Relaxed surfaces of PbZrO3 (R-3)

Miller indices refer to the conventional cell with roughly a = 5.5 Å, c = 19.8 Å. A slab's termination, or an adsorbate's site, needn't be the most stable one. Unless it was free, the lattice is the bulk crystal's, which may come from another functional.

A (0001) slab (12 O, 4 Pb and 4 Zr atoms), relaxed in r2SCAN:
20
Lattice="5.5491 0 0 -2.7746 4.8057 0 0 0 25.9854" pbc="T T F"
Pb 0 0 7.523
O 1.964 0.004 8.635
O 4.564 1.699 8.635
O 1.796 3.103 8.635
Zr 0 3.204 9.722
Zr 2.775 1.602 9.75
O 0.996 1.736 10.854
O -1.769 3.075 10.854
O 0.773 4.8 10.854
Pb 0 0 11.948
Pb 0 3.204 14.038
O 1.769 0.129 15.131
O 4.553 1.468 15.131
O 2.001 3.209 15.131
Zr 2.775 1.602 16.235
Zr 0 0 16.263
O 3.753 0.101 17.35
O 0.986 1.504 17.35
O 3.585 3.2 17.35
Pb 0 3.204 18.463
